Relaxed crystal structures

NaScZr2S6 (P-31m), relaxed in r2SCAN+rVV10:
{"group": "P-31m", "cell": {"a": 6.371, "c": 6.778}, "sites": [["Sc", "1a", 0, 0, 0], ["Na", "1b", 0, 0, 0.5], ["Zr", "2c", "1/3", "2/3", 0], ["S", "6k", 0.3355, 0, 0.2136]]}

MgZrS3 (R-3), relaxed in r2SCAN+rVV10:
{"group": "R-3", "cell": {"a": 6.429, "c": 17.544}, "sites": [["Mg", "6c", 0, 0, 0.3504], ["Zr", "6c", 0, 0, 0.1561], ["S", "18f", 0.3172, 0.0107, 0.2506]]}

CaLu2ZrS6 (C2/m), relaxed in r2SCAN+rVV10:
{"group": "C2/m", "cell": {"a": 6.527, "b": 11.433, "c": 6.86, "beta": 107.97}, "sites": [["Zr", "2a", 0, 0, 0], ["Lu", "4g", 0, 0.3326, 0], ["Ca", "2d", 0, 0.5, 0.5], ["S", "4i", 0.7462, 0, 0.2253], ["S", "8j", 0.2344, 0.1604, 0.2249]]}

CaY2ZrS6 (C2/m), relaxed in r2SCAN+rVV10:
{"group": "C2/m", "cell": {"a": 6.628, "b": 11.711, "c": 6.844, "beta": 108.18}, "sites": [["Zr", "2a", 0, 0, 0], ["Y", "4g", 0, 0.3321, 0], ["Ca", "2d", 0, 0.5, 0.5], ["S", "4i", 0.7493, 0, 0.2271], ["S", "8j", 0.2314, 0.1564, 0.2274]]}

CaLu2ZrS6 (C2/c), relaxed in r2SCAN+rVV10:
{"group": "C2/c", "cell": {"a": 6.582, "b": 11.336, "c": 13.238, "beta": 99.42}, "sites": [["Zr", "4e", 0, 0.0799, 0.25], ["Lu", "4e", 0, 0.4152, 0.25], ["Lu", "4e", 0, 0.7479, 0.25], ["Ca", "4d", 0.25, 0.25, 0.5], ["S", "8f", 0.1221, 0.242, 0.1373], ["S", "8f", 0.1415, 0.5821, 0.1377], ["S", "8f", 0.1271, 0.9176, 0.1377]]}

CaLuScZrS6 (C2), relaxed in r2SCAN:
{"group": "C2", "cell": {"a": 6.482, "b": 11.319, "c": 6.934, "beta": 107.74}, "sites": [["Zr", "2a", 0, 0, 0], ["Lu", "2a", 0, 0.3329, 0], ["Sc", "2a", 0, 0.6668, 0], ["Ca", "2b", 0, 0.4995, 0.5], ["S", "4c", 0.7413, 0.005, 0.2202], ["S", "4c", 0.242, 0.1611, 0.2188], ["S", "4c", 0.2302, 0.8372, 0.2207]]}

Lu2MgZrS6 (C2/m), relaxed in r2SCAN:
{"group": "C2/m", "cell": {"a": 6.505, "b": 11.457, "c": 6.443, "beta": 109.44}, "sites": [["Zr", "2a", 0, 0, 0], ["Lu", "4g", 0, 0.332, 0], ["Mg", "2d", 0, 0.5, 0.5], ["S", "4i", 0.7472, 0, 0.2418], ["S", "8j", 0.2438, 0.1577, 0.2431]]}

CaLu2ZrSeS5 (Cm), relaxed in r2SCAN:
{"group": "Cm", "cell": {"a": 6.614, "b": 11.529, "c": 7.033, "beta": 109.12}, "sites": [["Zr", "2a", 0, 0, 0], ["Lu", "4b", -0.0031, 0.3313, 0.0059], ["Ca", "2a", 0.4865, 0, 0.5088], ["Se", "2a", 0.7597, 0, 0.2498], ["S", "2a", 0.252, 0, 0.7852], ["S", "4b", 0.2355, 0.1594, 0.2225], ["S", "4b", 0.7575, 0.1591, 0.7862]]}

CaLu2ZrS6 (C2/m), relaxed in r2SCAN:
{"group": "C2/m", "cell": {"a": 6.552, "b": 11.484, "c": 6.933, "beta": 107.85}, "sites": [["Zr", "2a", 0, 0, 0], ["Lu", "4g", 0, 0.3326, 0], ["Ca", "2d", 0, 0.5, 0.5], ["S", "4i", 0.7444, 0, 0.2225], ["S", "8j", 0.234, 0.1596, 0.222]]}

CaLu2ZrSeS5 (Cm), relaxed in r2SCAN+rVV10:
{"group": "Cm", "cell": {"a": 6.588, "b": 11.476, "c": 6.96, "beta": 109.23}, "sites": [["Zr", "2a", 0, 0, 0], ["Lu", "4b", -0.0028, 0.3314, 0.0058], ["Ca", "2a", 0.4867, 0, 0.5087], ["Se", "2a", 0.762, 0, 0.2528], ["S", "2a", 0.2505, 0, 0.7824], ["S", "4b", 0.2363, 0.1602, 0.2252], ["S", "4b", 0.7574, 0.1599, 0.7831]]}

CaLu2ZrSeS5 (P1), relaxed in r2SCAN+rVV10:
{"group": "P1", "cell": {"a": 7.209, "b": 7.159, "c": 7.278, "alpha": 55.74, "beta": 55.52, "gamma": 56.07}, "sites": [["Zr", "1a", 0.156, 0.156, 0.156], ["Ca", "1a", 0.3557, 0.3562, 0.3696], ["Lu", "1a", 0.653, 0.6358, 0.6692], ["Lu", "1a", 0.8598, 0.8441, 0.8401], ["Se", "1a", 0.5573, 0.9275, 0.2593], ["S", "1a", 0.9407, 0.2519, 0.5476], ["S", "1a", 0.2504, 0.5473, 0.9477], ["S", "1a", 0.4311, 0.0243, 0.7992], ["S", "1a", 0.0271, 0.7904, 0.4314], ["S", "1a", 0.7952, 0.4207, 0.0337]]}

CaLu2ZrSeS5 (P1), relaxed in r2SCAN+rVV10:
{"group": "P1", "cell": {"a": 6.621, "b": 6.621, "c": 6.88, "alpha": 99.56, "beta": 97.37, "gamma": 120.68}, "sites": [["Zr", "1a", 0, 0, 0], ["Lu", "1a", 0.6616, 0.3322, -0.0066], ["Lu", "1a", 0.3345, 0.6715, -0.0001], ["Ca", "1a", 0.5144, 0.5039, 0.5026], ["Se", "1a", 0.0691, 0.4042, 0.2476], ["S", "1a", 0.3888, 0.0751, 0.2201], ["S", "1a", 0.7396, 0.7452, 0.2203], ["S", "1a", 0.2568, 0.2571, 0.7761], ["S", "1a", 0.9321, 0.6076, 0.7764], ["S", "1a", 0.6132, 0.9287, 0.7771]]}
